Relaxed surfaces of Ag4Zn3 (I4/mmm)

Miller indices refer to the conventional cell with roughly a = 3.0 Å, c = 26.2 Å. A slab's termination, or an adsorbate's site, needn't be the most stable one. Unless it was free, the lattice is the bulk crystal's, which may come from another functional.

A (107) slab (16 Ag and 12 Zn atoms), relaxed in r2SCAN:
28
Lattice="2.8937 0 0 -1.4469 16.6756 0 0 0 21.4761" pbc="T T F"
Ag 1.447 1.159 7.243
Zn 1.447 6.075 7.211
Ag 0 8.405 7.191
Ag 0 3.761 7.308
Ag 1.447 10.997 7.282
Zn 0 13.305 7.323
Zn 1.447 15.489 7.252
Ag 0 6.684 9.547
Ag 1.447 9.242 9.549
Ag 0 2.015 9.609
Zn 1.447 4.363 9.589
Zn 0 11.592 9.594
Zn 1.447 13.793 9.643
Ag 0 16.106 9.571
Zn 0 9.871 11.833
Ag 0 0.305 11.929
Zn 1.447 2.625 11.887
Ag 0 4.973 11.867
Ag 1.447 7.558 11.906
Zn 1.447 12.072 11.882
Ag 0 14.422 11.927
Ag 0 3.227 14.168
Ag 1.447 5.829 14.233
Zn 0 8.175 14.224
Zn 1.447 10.359 14.153
Ag 0 12.667 14.194
Zn 1.447 0.914 14.265
Ag 1.447 15.259 14.285

A (107) slab with O added as an adsorbate (48 Ag, 1 O and 36 Zn atoms), relaxed in r2SCAN with the first 42 atoms held:
85
Lattice="8.6812 0 0 -1.4469 16.6756 0 0 0 21.4761" pbc="T T F"
Ag 0 8.405 5.941
Ag 2.894 8.405 5.941
Ag 5.787 8.405 5.941
Ag 1.447 1.159 5.993
Ag 4.341 1.159 5.993
Ag 7.234 1.159 5.993
Zn 1.447 6.075 5.961
Zn 4.341 6.075 5.961
Zn 7.234 6.075 5.961
Ag 1.447 10.997 6.032
Ag 4.341 10.997 6.032
Ag 7.234 10.997 6.032
Zn 1.447 15.489 6.002
Zn 4.341 15.489 6.002
Zn 7.234 15.489 6.002
Ag 0 3.761 6.058
Ag 2.894 3.761 6.058
Ag 5.787 3.761 6.058
Zn 0 13.305 6.073
Zn 2.894 13.305 6.073
Zn 5.787 13.305 6.073
Zn 1.447 4.363 8.339
Zn 4.341 4.363 8.339
Zn 7.234 4.363 8.339
Ag 0 6.684 8.297
Ag 2.894 6.684 8.297
Ag 5.787 6.684 8.297
Ag 1.447 9.242 8.299
Ag 4.341 9.242 8.299
Ag 7.234 9.242 8.299
Zn 0 11.592 8.344
Zn 2.894 11.592 8.344
Zn 5.787 11.592 8.344
Ag 0 16.106 8.321
Ag 2.894 16.106 8.321
Ag 5.787 16.106 8.321
Ag 0 2.015 8.359
Ag 2.894 2.015 8.359
Ag 5.787 2.015 8.359
Zn 1.447 13.793 8.393
Zn 4.341 13.793 8.393
Zn 7.234 13.793 8.393
Zn -0.003 9.849 10.548
Zn 1.448 2.598 10.611
Zn 4.338 2.592 10.613
Zn 7.233 2.598 10.611
Ag 0 4.937 10.578
Ag 2.89 4.928 10.58
Ag 5.791 4.928 10.58
Ag 4.336 7.5 10.585
Zn 2.9 9.834 10.643
Ag -0.005 0.291 10.672
Ag 2.892 0.286 10.671
Ag 5.785 0.284 10.659
Ag 1.437 7.556 10.688
Ag 7.243 7.557 10.692
Zn 5.78 9.828 10.659
Zn 1.432 12.033 10.692
Zn 4.34 12.033 10.65
Zn 7.237 12.029 10.69
Ag -0.005 14.415 10.654
Ag 2.889 14.393 10.675
Ag 5.781 14.395 10.669
Ag 0.002 3.178 12.89
Ag 2.891 3.162 12.895
Ag 5.79 3.164 12.891
Zn 2.993 8.048 12.941
Zn 5.677 8.06 12.915
Ag -0.004 12.753 12.949
Zn 1.439 0.88 12.999
Zn 4.348 0.881 13.004
Zn 7.232 0.881 13.006
Ag 1.479 5.724 12.966
Ag 4.34 5.695 12.967
Ag 7.21 5.734 12.965
Ag 2.909 12.727 12.98
Ag 5.766 12.732 12.981
Ag 1.451 15.272 13.04
Ag 4.338 15.265 13.036
Ag 7.226 15.267 13.039
Zn 0.017 7.899 13.072
Zn 4.33 10.358 13.068
Zn 1.673 10.448 13.21
Zn 6.995 10.448 13.19
O -0.008 9.684 13.713

A (107) slab with O added as an adsorbate (48 Ag, 1 O and 36 Zn atoms), relaxed in r2SCAN with the first 42 atoms held:
85
Lattice="8.6812 0 0 -1.4469 16.6756 0 0 0 21.4761" pbc="T T F"
Ag 0 8.405 5.941
Ag 2.894 8.405 5.941
Ag 5.787 8.405 5.941
Ag 1.447 1.159 5.993
Ag 4.341 1.159 5.993
Ag 7.234 1.159 5.993
Zn 1.447 6.075 5.961
Zn 4.341 6.075 5.961
Zn 7.234 6.075 5.961
Ag 1.447 10.997 6.032
Ag 4.341 10.997 6.032
Ag 7.234 10.997 6.032
Zn 1.447 15.489 6.002
Zn 4.341 15.489 6.002
Zn 7.234 15.489 6.002
Ag 0 3.761 6.058
Ag 2.894 3.761 6.058
Ag 5.787 3.761 6.058
Zn 0 13.305 6.073
Zn 2.894 13.305 6.073
Zn 5.787 13.305 6.073
Zn 1.447 4.363 8.339
Zn 4.341 4.363 8.339
Zn 7.234 4.363 8.339
Ag 0 6.684 8.297
Ag 2.894 6.684 8.297
Ag 5.787 6.684 8.297
Ag 1.447 9.242 8.299
Ag 4.341 9.242 8.299
Ag 7.234 9.242 8.299
Zn 0 11.592 8.344
Zn 2.894 11.592 8.344
Zn 5.787 11.592 8.344
Ag 0 16.106 8.321
Ag 2.894 16.106 8.321
Ag 5.787 16.106 8.321
Ag 0 2.015 8.359
Ag 2.894 2.015 8.359
Ag 5.787 2.015 8.359
Zn 1.447 13.793 8.393
Zn 4.341 13.793 8.393
Zn 7.234 13.793 8.393
Zn 5.788 9.838 10.523
Zn 1.446 2.581 10.606
Zn 4.331 2.594 10.61
Zn 7.237 2.592 10.61
Ag -0.003 4.933 10.585
Ag 2.891 4.93 10.584
Ag 5.785 4.944 10.576
Zn 0.028 9.83 10.626
Zn 2.856 9.832 10.624
Ag -0.001 0.267 10.663
Ag 2.892 0.261 10.666
Ag 5.781 0.281 10.663
Ag 1.444 7.515 10.703
Ag 4.327 7.543 10.687
Ag 7.239 7.542 10.69
Zn 1.444 12.038 10.653
Zn 4.328 12.041 10.658
Zn 7.244 12.046 10.658
Ag -0.001 14.374 10.692
Ag 2.89 14.374 10.689
Ag 5.782 14.394 10.67
Ag -0.012 3.141 12.895
Ag 2.901 3.144 12.897
Ag 5.784 3.161 12.876
Ag 1.443 5.645 12.934
Ag 4.344 5.721 12.95
Zn 4.418 10.403 12.904
Zn 7.134 10.396 12.9
Zn 1.447 0.855 12.991
Zn 4.337 0.858 12.988
Zn 7.232 0.858 12.987
Ag 7.224 5.718 12.954
Zn 5.777 8.138 13.039
Ag -0.006 12.631 12.992
Ag 2.896 12.641 12.991
Ag 5.788 12.73 12.991
Ag 1.445 15.221 13.039
Ag 4.333 15.242 13.034
Ag 7.239 15.238 13.038
Zn -0.183 8.071 13.06
Zn 3.07 8.081 13.064
Zn 1.459 10.557 13.533
O 1.439 8.688 13.87

A (107) slab (48 Ag and 36 Zn atoms), relaxed in r2SCAN with the first 42 atoms held:
84
Lattice="8.6812 0 0 -1.4469 16.6756 0 0 0 21.4761" pbc="T T F"
Ag 0 8.405 5.941
Ag 2.894 8.405 5.941
Ag 5.787 8.405 5.941
Ag 1.447 1.159 5.993
Ag 4.341 1.159 5.993
Ag 7.234 1.159 5.993
Zn 1.447 6.075 5.961
Zn 4.341 6.075 5.961
Zn 7.234 6.075 5.961
Ag 1.447 10.997 6.032
Ag 4.341 10.997 6.032
Ag 7.234 10.997 6.032
Zn 1.447 15.489 6.002
Zn 4.341 15.489 6.002
Zn 7.234 15.489 6.002
Ag 0 3.761 6.058
Ag 2.894 3.761 6.058
Ag 5.787 3.761 6.058
Zn 0 13.305 6.073
Zn 2.894 13.305 6.073
Zn 5.787 13.305 6.073
Zn 1.447 4.363 8.339
Zn 4.341 4.363 8.339
Zn 7.234 4.363 8.339
Ag 0 6.684 8.297
Ag 2.894 6.684 8.297
Ag 5.787 6.684 8.297
Ag 1.447 9.242 8.299
Ag 4.341 9.242 8.299
Ag 7.234 9.242 8.299
Zn 0 11.592 8.344
Zn 2.894 11.592 8.344
Zn 5.787 11.592 8.344
Ag 0 16.106 8.321
Ag 2.894 16.106 8.321
Ag 5.787 16.106 8.321
Ag 0 2.015 8.359
Ag 2.894 2.015 8.359
Ag 5.787 2.015 8.359
Zn 1.447 13.793 8.393
Zn 4.341 13.793 8.393
Zn 7.234 13.793 8.393
Zn 1.445 2.602 10.611
Zn 4.339 2.601 10.611
Zn 7.233 2.602 10.611
Ag -0.004 4.942 10.603
Ag 2.891 4.942 10.603
Ag 5.784 4.942 10.603
Ag 1.444 7.526 10.649
Zn -0.001 9.834 10.594
Zn 2.891 9.834 10.595
Zn 5.786 9.836 10.59
Zn 1.444 12.049 10.624
Zn 4.337 12.049 10.625
Zn 7.23 12.049 10.625
Ag -0.004 0.282 10.673
Ag 2.89 0.281 10.673
Ag 5.784 0.282 10.673
Ag 4.337 7.53 10.654
Ag 7.232 7.53 10.654
Ag -0.005 14.394 10.678
Ag 2.889 14.394 10.678
Ag 5.782 14.395 10.677
Ag -0.002 3.187 12.896
Ag 2.892 3.187 12.896
Ag 5.786 3.186 12.896
Ag -0.004 12.621 12.946
Ag 2.891 12.621 12.946
Ag 5.784 12.624 12.946
Zn 1.444 0.871 12.995
Zn 4.338 0.871 12.995
Zn 7.232 0.872 12.995
Ag 1.443 5.785 12.97
Ag 4.337 5.786 12.971
Ag 7.23 5.786 12.971
Zn -0.001 8.134 12.977
Zn 2.888 8.134 12.977
Zn 5.784 8.132 12.978
Zn 1.442 10.321 12.991
Zn 4.338 10.319 12.988
Zn 7.227 10.319 12.988
Ag 1.444 15.219 13.033
Ag 4.337 15.221 13.032
Ag 7.231 15.22 13.032

A (107) slab with O2H added as an adsorbate (48 Ag, 1 H, 2 O and 36 Zn atoms), relaxed in r2SCAN with the first 42 atoms held:
87
Lattice="8.6812 0 0 -1.4469 16.6756 0 0 0 21.4761" pbc="T T F"
Ag 0 8.405 5.941
Ag 2.894 8.405 5.941
Ag 5.787 8.405 5.941
Ag 1.447 1.159 5.993
Ag 4.341 1.159 5.993
Ag 7.234 1.159 5.993
Zn 1.447 6.075 5.961
Zn 4.341 6.075 5.961
Zn 7.234 6.075 5.961
Ag 1.447 10.997 6.032
Ag 4.341 10.997 6.032
Ag 7.234 10.997 6.032
Zn 1.447 15.489 6.002
Zn 4.341 15.489 6.002
Zn 7.234 15.489 6.002
Ag 0 3.761 6.058
Ag 2.894 3.761 6.058
Ag 5.787 3.761 6.058
Zn 0 13.305 6.073
Zn 2.894 13.305 6.073
Zn 5.787 13.305 6.073
Zn 1.447 4.363 8.339
Zn 4.341 4.363 8.339
Zn 7.234 4.363 8.339
Ag 0 6.684 8.297
Ag 2.894 6.684 8.297
Ag 5.787 6.684 8.297
Ag 1.447 9.242 8.299
Ag 4.341 9.242 8.299
Ag 7.234 9.242 8.299
Zn 0 11.592 8.344
Zn 2.894 11.592 8.344
Zn 5.787 11.592 8.344
Ag 0 16.106 8.321
Ag 2.894 16.106 8.321
Ag 5.787 16.106 8.321
Ag 0 2.015 8.359
Ag 2.894 2.015 8.359
Ag 5.787 2.015 8.359
Zn 1.447 13.793 8.393
Zn 4.341 13.793 8.393
Zn 7.234 13.793 8.393
Zn 1.457 2.588 10.625
Zn 4.317 2.591 10.629
Zn 7.229 2.611 10.578
Ag 0.001 4.948 10.594
Ag 5.778 4.948 10.593
Ag 2.888 4.989 10.571
Ag 7.231 7.525 10.65
Zn -0.011 9.829 10.61
Zn 2.895 9.832 10.598
Zn 5.793 9.827 10.593
Zn 1.44 12.025 10.593
Zn 4.351 12.032 10.6
Zn 7.224 12.035 10.595
Ag 5.786 14.382 10.647
Ag -0.001 0.277 10.706
Ag 5.782 0.274 10.691
Ag 1.441 7.546 10.654
Ag 4.341 7.542 10.654
Ag -0.002 14.381 10.672
Ag 2.892 14.382 10.667
Ag 2.886 0.273 10.778
Ag 2.879 3.322 12.835
Ag -0.031 3.239 12.892
Ag 5.794 3.23 12.885
Ag -0.026 12.521 12.905
Ag 2.915 12.513 12.899
Ag 5.788 12.591 12.925
Zn 4.505 0.885 13.016
Ag 1.427 5.816 12.975
Ag 4.342 5.809 12.976
Ag 7.224 5.791 12.974
Zn -0.022 8.117 12.995
Zn 2.895 8.111 12.998
Zn 5.794 8.102 13.002
Zn 1.443 10.262 13.003
Zn 4.364 10.265 13.003
Zn 7.199 10.276 13.018
Ag 1.457 14.964 13.012
Ag 4.355 15.165 13.002
Ag 7.223 15.165 13.005
Zn 1.25 0.907 13.059
Zn 7.223 0.862 13.076
O 2.884 0.905 14.247
O 1.351 16.348 15.117
H 2.069 16.527 15.742

A (107) slab with O2H added as an adsorbate (48 Ag, 1 H, 2 O and 36 Zn atoms), relaxed in r2SCAN with the first 42 atoms held:
87
Lattice="8.6812 0 0 -1.4469 16.6756 0 0 0 21.4761" pbc="T T F"
Ag 0 8.405 5.941
Ag 2.894 8.405 5.941
Ag 5.787 8.405 5.941
Ag 1.447 1.159 5.993
Ag 4.341 1.159 5.993
Ag 7.234 1.159 5.993
Zn 1.447 6.075 5.961
Zn 4.341 6.075 5.961
Zn 7.234 6.075 5.961
Ag 1.447 10.997 6.032
Ag 4.341 10.997 6.032
Ag 7.234 10.997 6.032
Zn 1.447 15.489 6.002
Zn 4.341 15.489 6.002
Zn 7.234 15.489 6.002
Ag 0 3.761 6.058
Ag 2.894 3.761 6.058
Ag 5.787 3.761 6.058
Zn 0 13.305 6.073
Zn 2.894 13.305 6.073
Zn 5.787 13.305 6.073
Zn 1.447 4.363 8.339
Zn 4.341 4.363 8.339
Zn 7.234 4.363 8.339
Ag 0 6.684 8.297
Ag 2.894 6.684 8.297
Ag 5.787 6.684 8.297
Ag 1.447 9.242 8.299
Ag 4.341 9.242 8.299
Ag 7.234 9.242 8.299
Zn 0 11.592 8.344
Zn 2.894 11.592 8.344
Zn 5.787 11.592 8.344
Ag 0 16.106 8.321
Ag 2.894 16.106 8.321
Ag 5.787 16.106 8.321
Ag 0 2.015 8.359
Ag 2.894 2.015 8.359
Ag 5.787 2.015 8.359
Zn 1.447 13.793 8.393
Zn 4.341 13.793 8.393
Zn 7.234 13.793 8.393
Zn 1.446 2.584 10.607
Zn 4.331 2.589 10.61
Zn 7.239 2.586 10.606
Ag -0.001 4.932 10.585
Ag 2.891 4.932 10.584
Ag 5.788 4.917 10.581
Ag 4.348 7.508 10.637
Ag 7.22 7.504 10.643
Zn -0.004 9.819 10.635
Zn 2.88 9.828 10.65
Zn 5.791 9.83 10.558
Zn 1.436 12.066 10.603
Zn 4.337 12.052 10.618
Zn 7.231 12.059 10.617
Ag -0.003 0.273 10.667
Ag 2.892 0.267 10.669
Ag 5.782 0.282 10.668
Ag -0.006 14.393 10.687
Ag 2.891 14.389 10.688
Ag 5.78 14.407 10.671
Ag 1.443 7.546 10.758
Ag -0.01 3.138 12.89
Ag 2.9 3.143 12.893
Ag 5.788 3.142 12.881
Ag 1.445 5.656 12.93
Zn 4.414 10.405 12.907
Zn 7.159 10.408 12.923
Zn 1.386 10.478 12.897
Zn 4.336 0.85 12.997
Zn 1.448 0.853 12.994
Zn 7.227 0.851 13.003
Ag 4.356 5.694 12.956
Ag 7.226 5.7 12.965
Zn -0.278 8.086 13.006
Zn 3.18 8.075 12.99
Ag 2.89 12.648 12.978
Ag -0.032 12.685 12.995
Ag 5.777 12.717 12.967
Ag 1.442 15.222 13.046
Ag 4.328 15.232 13.042
Ag 7.231 15.241 13.046
Zn 5.788 8.134 13.057
O 1.464 8.64 13.972
O 1.436 8.68 15.452
H 1.915 9.506 15.618

A (107) slab with OH added as an adsorbate (48 Ag, 1 H, 1 O and 36 Zn atoms), relaxed in r2SCAN with the first 42 atoms held:
86
Lattice="8.6812 0 0 -1.4469 16.6756 0 0 0 21.4761" pbc="T T F"
Ag 0 8.405 5.941
Ag 2.894 8.405 5.941
Ag 5.787 8.405 5.941
Ag 1.447 1.159 5.993
Ag 4.341 1.159 5.993
Ag 7.234 1.159 5.993
Zn 1.447 6.075 5.961
Zn 4.341 6.075 5.961
Zn 7.234 6.075 5.961
Ag 1.447 10.997 6.032
Ag 4.341 10.997 6.032
Ag 7.234 10.997 6.032
Zn 1.447 15.489 6.002
Zn 4.341 15.489 6.002
Zn 7.234 15.489 6.002
Ag 0 3.761 6.058
Ag 2.894 3.761 6.058
Ag 5.787 3.761 6.058
Zn 0 13.305 6.073
Zn 2.894 13.305 6.073
Zn 5.787 13.305 6.073
Zn 1.447 4.363 8.339
Zn 4.341 4.363 8.339
Zn 7.234 4.363 8.339
Ag 0 6.684 8.297
Ag 2.894 6.684 8.297
Ag 5.787 6.684 8.297
Ag 1.447 9.242 8.299
Ag 4.341 9.242 8.299
Ag 7.234 9.242 8.299
Zn 0 11.592 8.344
Zn 2.894 11.592 8.344
Zn 5.787 11.592 8.344
Ag 0 16.106 8.321
Ag 2.894 16.106 8.321
Ag 5.787 16.106 8.321
Ag 0 2.015 8.359
Ag 2.894 2.015 8.359
Ag 5.787 2.015 8.359
Zn 1.447 13.793 8.393
Zn 4.341 13.793 8.393
Zn 7.234 13.793 8.393
Zn 1.446 2.587 10.609
Zn 4.332 2.592 10.611
Zn 7.237 2.589 10.608
Ag -0.005 4.931 10.583
Ag 2.893 4.93 10.582
Ag 5.786 4.926 10.584
Ag 4.344 7.516 10.643
Ag 7.22 7.512 10.645
Zn 5.791 9.834 10.552
Zn 1.439 12.065 10.616
Zn 4.333 12.05 10.615
Zn 7.237 12.055 10.613
Ag -0.003 0.274 10.666
Ag 2.891 0.269 10.668
Ag 5.782 0.284 10.666
Ag 1.443 7.53 10.735
Zn 0.017 9.82 10.662
Zn 2.863 9.827 10.664
Ag -0.005 14.393 10.687
Ag 2.891 14.392 10.685
Ag 5.781 14.406 10.67
Ag -0.011 3.143 12.894
Ag 2.9 3.149 12.897
Ag 5.786 3.153 12.883
Ag 1.442 5.659 12.923
Zn 4.411 10.407 12.894
Zn 7.163 10.404 12.911
Zn 1.448 0.858 12.992
Zn 4.337 0.856 12.993
Zn 7.228 0.858 13
Ag 4.348 5.709 12.959
Ag 7.224 5.707 12.967
Zn -0.26 8.08 12.995
Zn 3.154 8.087 12.994
Zn 1.422 10.497 12.99
Ag -0.026 12.682 12.991
Ag 2.903 12.67 12.979
Ag 5.784 12.715 12.963
Ag 1.443 15.228 13.044
Ag 4.333 15.24 13.04
Ag 7.233 15.243 13.045
Zn 5.786 8.137 13.054
O 1.45 8.653 14.019
H 1.452 8.708 14.982

A (107) slab with OH added as an adsorbate (48 Ag, 1 H, 1 O and 36 Zn atoms), relaxed in r2SCAN with the first 42 atoms held:
86
Lattice="8.6812 0 0 -1.4469 16.6756 0 0 0 21.4761" pbc="T T F"
Ag 0 8.405 5.941
Ag 2.894 8.405 5.941
Ag 5.787 8.405 5.941
Ag 1.447 1.159 5.993
Ag 4.341 1.159 5.993
Ag 7.234 1.159 5.993
Zn 1.447 6.075 5.961
Zn 4.341 6.075 5.961
Zn 7.234 6.075 5.961
Ag 1.447 10.997 6.032
Ag 4.341 10.997 6.032
Ag 7.234 10.997 6.032
Zn 1.447 15.489 6.002
Zn 4.341 15.489 6.002
Zn 7.234 15.489 6.002
Ag 0 3.761 6.058
Ag 2.894 3.761 6.058
Ag 5.787 3.761 6.058
Zn 0 13.305 6.073
Zn 2.894 13.305 6.073
Zn 5.787 13.305 6.073
Zn 1.447 4.363 8.339
Zn 4.341 4.363 8.339
Zn 7.234 4.363 8.339
Ag 0 6.684 8.297
Ag 2.894 6.684 8.297
Ag 5.787 6.684 8.297
Ag 1.447 9.242 8.299
Ag 4.341 9.242 8.299
Ag 7.234 9.242 8.299
Zn 0 11.592 8.344
Zn 2.894 11.592 8.344
Zn 5.787 11.592 8.344
Ag 0 16.106 8.321
Ag 2.894 16.106 8.321
Ag 5.787 16.106 8.321
Ag 0 2.015 8.359
Ag 2.894 2.015 8.359
Ag 5.787 2.015 8.359
Zn 1.447 13.793 8.393
Zn 4.341 13.793 8.393
Zn 7.234 13.793 8.393
Zn 1.446 2.587 10.615
Zn 4.339 2.587 10.613
Zn 7.229 2.589 10.614
Ag -0.002 4.928 10.585
Ag 2.886 4.92 10.583
Ag 5.792 4.921 10.583
Ag 4.333 7.478 10.597
Zn -0.004 9.837 10.583
Zn 2.926 9.818 10.593
Zn 5.751 9.812 10.6
Ag -0.006 14.412 10.648
Ag -0.008 0.285 10.673
Ag 2.893 0.279 10.673
Ag 5.783 0.276 10.665
Ag 1.443 7.545 10.678
Ag 7.235 7.548 10.687
Zn 1.441 12.032 10.671
Zn 4.336 12.043 10.666
Zn 7.226 12.03 10.668
Ag 2.888 14.39 10.679
Ag 5.781 14.39 10.674
Ag 2.892 3.148 12.898
Ag 5.784 3.149 12.894
Ag -0.002 3.165 12.896
Zn 2.972 8.034 12.945
Zn 5.683 8.05 12.916
Ag -0.007 12.708 12.915
Zn 1.437 0.868 12.997
Zn 4.34 0.868 13.005
Zn 7.234 0.871 13.008
Ag 1.484 5.69 12.985
Ag 4.339 5.69 12.964
Ag 7.198 5.701 12.98
Zn 0.02 7.856 12.962
Zn 1.707 10.425 12.975
Zn 6.954 10.418 12.97
Ag 2.911 12.736 13.008
Ag 5.761 12.737 13.006
Ag 1.441 15.253 13.04
Ag 4.336 15.262 13.042
Ag 7.23 15.25 13.037
Zn 4.33 10.341 13.07
O -0.013 9.661 13.91
H -0.012 9.658 14.876

A (107) slab (20 Ag and 15 Zn atoms), relaxed in r2SCAN:
35
Lattice="2.8937 0 0 -1.4469 16.6756 0 0 0 23.775" pbc="T T F"
Ag 1.447 1.203 7.248
Zn 1.447 6.099 7.181
Ag 0 8.446 7.236
Zn 0 13.344 7.24
Zn 1.447 15.545 7.205
Ag 0 3.792 7.299
Ag 1.447 11.035 7.347
Ag 0 6.693 9.528
Ag 0 2.031 9.622
Zn 1.447 4.365 9.564
Ag 1.447 9.266 9.619
Zn 0 11.621 9.633
Zn 1.447 13.809 9.569
Ag 0 16.127 9.556
Ag 0 4.94 11.837
Ag 0 0.291 11.938
Zn 1.447 2.615 11.887
Ag 1.447 7.506 11.904
Zn 0 9.835 11.909
Zn 1.447 12.072 11.866
Ag 0 14.401 11.871
Zn 1.447 10.286 14.142
Zn 1.447 0.866 14.211
Ag 0 3.2 14.153
Ag 1.447 5.779 14.219
Zn 0 8.097 14.206
Ag 0 12.641 14.156
Ag 1.447 15.213 14.247
Ag 0 10.872 16.428
Ag 0 1.439 16.476
Ag 1.447 4.028 16.527
Zn 1.447 8.562 16.535
Ag 1.447 13.461 16.539
Zn 0 6.361 16.57
Zn 0 15.808 16.594

A (001) slab (4 Ag and 3 Zn atoms), relaxed in r2SCAN with the first 3 atoms held:
7
Lattice="2.8937 0 0 0 2.8937 0 0 0 25.5526" pbc="T T F"
Zn 0 0 10.742
Ag 1.447 1.447 12.582
Ag 0 0 14.677
Ag 0 0 7.233
Zn 1.447 1.447 9.022
Zn 1.447 1.447 16.525
Ag 0 0 18.306

A (105) slab (40 Ag and 30 Zn atoms), relaxed in r2SCAN:
70
Lattice="2.8937 0 0 0 30.1884 0 0 0 27.0986" pbc="T T F"
Zn 0 29.911 7.371
Ag 0 12.584 7.646
Ag 1.447 27.663 7.566
Ag 1.447 10.125 7.931
Ag 0 25.181 7.894
Zn 1.447 22.939 8.236
Zn 0 7.88 8.257
Zn 1.447 5.757 8.627
Zn 0 20.833 8.647
Ag 0 3.513 8.992
Ag 1.447 18.606 9.049
Ag 1.447 1.019 9.216
Ag 0 16.092 9.212
Zn 1.447 13.825 9.513
Zn 0 28.739 9.751
Ag 1.447 26.407 10.127
Ag 0 11.399 10.188
Ag 1.447 8.85 10.503
Ag 0 23.88 10.493
Zn 0 6.57 10.881
Zn 1.447 21.63 10.925
Zn 1.447 4.399 11.188
Zn 0 19.475 11.266
Ag 0 2.102 11.542
Ag 1.447 17.131 11.511
Ag 0 14.557 11.734
Ag 1.447 29.749 11.788
Zn 0 27.422 12.233
Zn 1.447 12.319 12.272
Ag 0 10.021 12.744
Ag 1.447 25.127 12.705
Ag 1.447 7.496 13.054
Ag 0 22.621 13.105
Zn 0 5.179 13.341
Zn 1.447 20.298 13.404
Zn 0 18.05 13.694
Zn 1.447 2.98 13.757
Ag 0 0.664 14.044
Ag 1.447 15.727 13.994
Ag 0 13.221 14.394
Ag 1.447 28.327 14.355
Zn 0 26.029 14.827
Zn 1.447 10.926 14.866
Ag 0 8.599 15.31
Ag 1.447 23.791 15.365
Ag 1.447 6.058 15.557
Ag 0 21.218 15.588
Zn 1.447 18.873 15.833
Zn 0 3.761 15.911
Zn 1.447 1.589 16.218
Zn 0 16.718 16.173
Ag 1.447 14.468 16.606
Ag 0 29.498 16.596
Ag 1.447 26.949 16.91
Ag 0 11.941 16.971
Zn 1.447 9.609 17.348
Zn 0 24.523 17.586
Ag 0 7.141 17.882
Ag 1.447 22.256 17.887
Ag 0 19.742 18.05
Ag 1.447 4.646 18.106
Zn 0 2.403 18.472
Zn 1.447 17.515 18.452
Zn 1.447 0.28 18.841
Zn 0 15.409 18.862
Ag 1.447 13.167 19.204
Ag 0 28.223 19.167
Ag 0 10.685 19.533
Ag 1.447 25.764 19.452
Zn 1.447 8.437 19.728

A (103) slab (16 Ag and 12 Zn atoms), relaxed in r2SCAN:
28
Lattice="2.8937 0 0 -1.4469 13.9406 0 0 0 25.0987" pbc="T T F"
Ag 1.447 7.263 7.382
Ag 0 13.287 7.706
Zn 0 5.137 8.058
Zn 1.447 11.116 8.27
Zn 1.447 3.15 8.757
Ag 0 9.026 9.099
Ag 0 1.036 9.507
Ag 1.447 6.617 10.113
Ag 0 12.519 10.395
Zn 0 4.4 10.796
Zn 1.447 10.317 11.051
Zn 1.447 2.33 11.532
Ag 0 8.235 12.013
Ag 0 0.142 12.302
Ag 1.447 5.689 12.797
Ag 0 11.537 13.086
Zn 0 3.501 13.566
Zn 1.447 9.455 14.047
Zn 1.447 1.432 14.303
Ag 0 7.253 14.703
Ag 1.447 13.155 14.986
Ag 1.447 4.795 15.591
Ag 0 10.746 16
Zn 0 2.682 16.341
Zn 1.447 8.656 16.829
Zn 1.447 0.695 17.041
Ag 0 6.485 17.393
Ag 1.447 12.51 17.716
